Relaxed structures from a DFT study of the Σ19 (331)[1-10] symmetric tilt grain boundary in rock-salt TiC

They can include metastable forms and reference structures, such as a clean host or a free molecule. Learned potentials proposed many of the starting structures, and made any amorphous part.

One form of the boundary (TiC), relaxed in r2SCAN:
{"group": "Cmc2_1", "cell": {"a": 3.06, "b": 13.338, "c": 24.505}, "sites": [["C", "4a", 0, 0.0872, 0.6279], ["C", "4a", 0, 0.1227, 0.8456], ["C", "4a", 0, 0.14, 0.5078], ["C", "4a", 0, 0.1759, 0.9681], ["C", "4a", 0, 0.1924, 0.3861], ["C", "4a", 0, 0.229, 0.092], ["C", "4a", 0, 0.2478, 0.2656], ["C", "4a", 0, 0.3058, 0.2204], ["C", "4a", 0, 0.4029, 0.6746], ["C", "4a", 0, 0.4381, 0.8007], ["C", "4a", 0, 0.4547, 0.549], ["C", "4a", 0, 0.4915, 0.9264], ["Ti", "4a", 0, 0.0181, 0.9879], ["Ti", "4a", 0, 0.0366, 0.3664], ["Ti", "4a", 0, 0.0732, 0.109], ["Ti", "4a", 0, 0.1014, 0.2406], ["Ti", "4a", 0, 0.247, 0.6492], ["Ti", "4a", 0, 0.2816, 0.8293], ["Ti", "4a", 0, 0.2979, 0.5284], ["Ti", "4a", 0, 0.3342, 0.9479], ["Ti", "4a", 0, 0.3509, 0.4096], ["Ti", "4a", 0, 0.3862, 0.0662], ["Ti", "4a", 0, 0.4025, 0.2921], ["Ti", "4a", 0, 0.4404, 0.1799]]}

One form of the boundary (TiC), relaxed in r2SCAN:
{"group": "P2_1/m", "cell": {"a": 3.06, "b": 24.324, "c": 6.842, "beta": 102.92}, "sites": [["C", "2e", 0.1725, 0.25, 0.8001], ["C", "2e", 0.4787, 0.75, 0.0318], ["C", "4f", 0.1111, 0.1395, 0.7112], ["C", "4f", 0.1589, 0.0193, 0.8168], ["C", "4f", 0.214, 0.6053, 0.9213], ["C", "4f", 0.4157, 0.1875, 0.3466], ["C", "4f", 0.473, 0.0615, 0.4459], ["Ti", "2c", 0, 0, 0.5], ["Ti", "2e", 0.1603, 0.75, 0.7214], ["Ti", "4f", 0.0515, 0.6216, 0.6089], ["Ti", "4f", 0.2692, 0.162, 0.0277], ["Ti", "4f", 0.3154, 0.0405, 0.132], ["Ti", "4f", 0.3652, 0.5792, 0.2366], ["Ti", "4f", 0.4116, 0.6943, 0.3388]]}

The cleaved cell (24 C and 24 Ti atoms, net moment 1.5 μB), relaxed in r2SCAN:
48
Lattice="3.0601 0 0 -1.53 6.6692 0 0 0 37.5054" pbc="T T F"
Ti 2.352 2.283 7.046
C -0.707 4.157 7.473
Ti -0.708 6.145 8.006
C 0.822 1.691 8.254
Ti 0.822 3.801 8.964
C 0.822 5.889 9.334
Ti 2.353 1.323 9.913
C -0.707 3.415 10.403
Ti -0.707 5.535 10.925
C 0.823 0.967 11.36
Ti 0.823 3.057 11.884
C 0.823 5.183 12.356
Ti 2.353 0.617 12.859
C 2.353 2.7 13.377
Ti -0.707 4.827 13.797
C 0.823 0.254 14.421
Ti 0.823 2.329 14.842
C 0.823 4.472 15.304
Ti 0.823 6.602 15.821
C 2.353 2.009 16.45
Ti -0.707 4.101 16.576
C -0.706 5.893 17.575
Ti 0.823 1.952 18.066
C -0.704 6.667 18.68
Ti -0.705 4.603 19.333
C 2.355 2.479 19.537
Ti 2.355 0.393 20.245
C 0.825 4.942 20.637
Ti 0.825 2.816 21.152
C 0.826 0.741 21.632
Ti -0.704 5.293 22.209
C -0.705 3.192 22.62
Ti 2.357 1.098 23.155
C 0.825 5.652 23.63
Ti 0.827 3.544 24.125
C 0.827 1.449 24.621
Ti -0.701 6.004 25.102
C -0.707 3.902 25.631
Ti 2.362 1.802 26.069
C 0.822 6.37 26.622
Ti 0.829 4.273 27.07
C 0.836 2.156 27.628
Ti 0.833 0.018 27.98
C -0.749 4.574 28.695
Ti 2.353 2.528 28.965
Ti 0.778 5.328 29.944
C 1.255 1.175 30.134
C 0.678 0.082 30.459

The cleaved cell (24 C and 24 Ti atoms, net moment 1 μB), relaxed in r2SCAN:
48
Lattice="3.0601 0 0 -1.53 6.6692 0 0 0 37.5054" pbc="T T F"
Ti -0.797 6.553 7.199
C 0.733 1.755 7.639
Ti 0.733 3.744 8.163
C 0.733 5.958 8.4
Ti 2.263 1.403 9.107
C -0.797 3.486 9.489
Ti -0.797 5.594 10.053
C 0.733 1.015 10.57
Ti 0.733 3.121 11.086
C 0.733 5.241 11.494
Ti 2.263 0.667 12.022
C 2.263 2.764 12.524
Ti -0.797 4.89 12.952
C 0.733 0.31 13.587
Ti 0.733 2.385 14.013
C 0.733 4.531 14.458
Ti 0.733 6.657 14.983
C 2.263 2.068 15.605
Ti -0.797 4.16 15.728
C -0.797 5.954 16.728
Ti 0.733 2.012 17.219
C 0.733 0.058 17.835
Ti -0.797 4.664 18.484
C 2.263 2.54 18.691
Ti 2.263 0.452 19.397
C 0.733 5.001 19.793
Ti 0.733 2.877 20.301
C 0.733 0.797 20.787
Ti -0.797 5.354 21.364
C 2.263 3.251 21.775
Ti 2.263 1.152 22.305
C 0.733 5.708 22.793
Ti 0.733 3.603 23.279
C 0.733 1.497 23.769
Ti -0.797 6.06 24.286
C -0.797 3.966 24.778
Ti 2.263 1.844 25.212
C 0.733 6.413 25.816
Ti 0.733 4.328 26.242
C 0.733 2.19 26.71
Ti 0.733 0.071 27.259
C -0.797 4.672 27.827
Ti 2.263 2.552 28.018
C 2.263 0.607 28.96
Ti 0.733 4.672 29.37
C 2.263 3.215 30.124
C 2.263 0.01 30.163
Ti 0.733 1.796 30.306
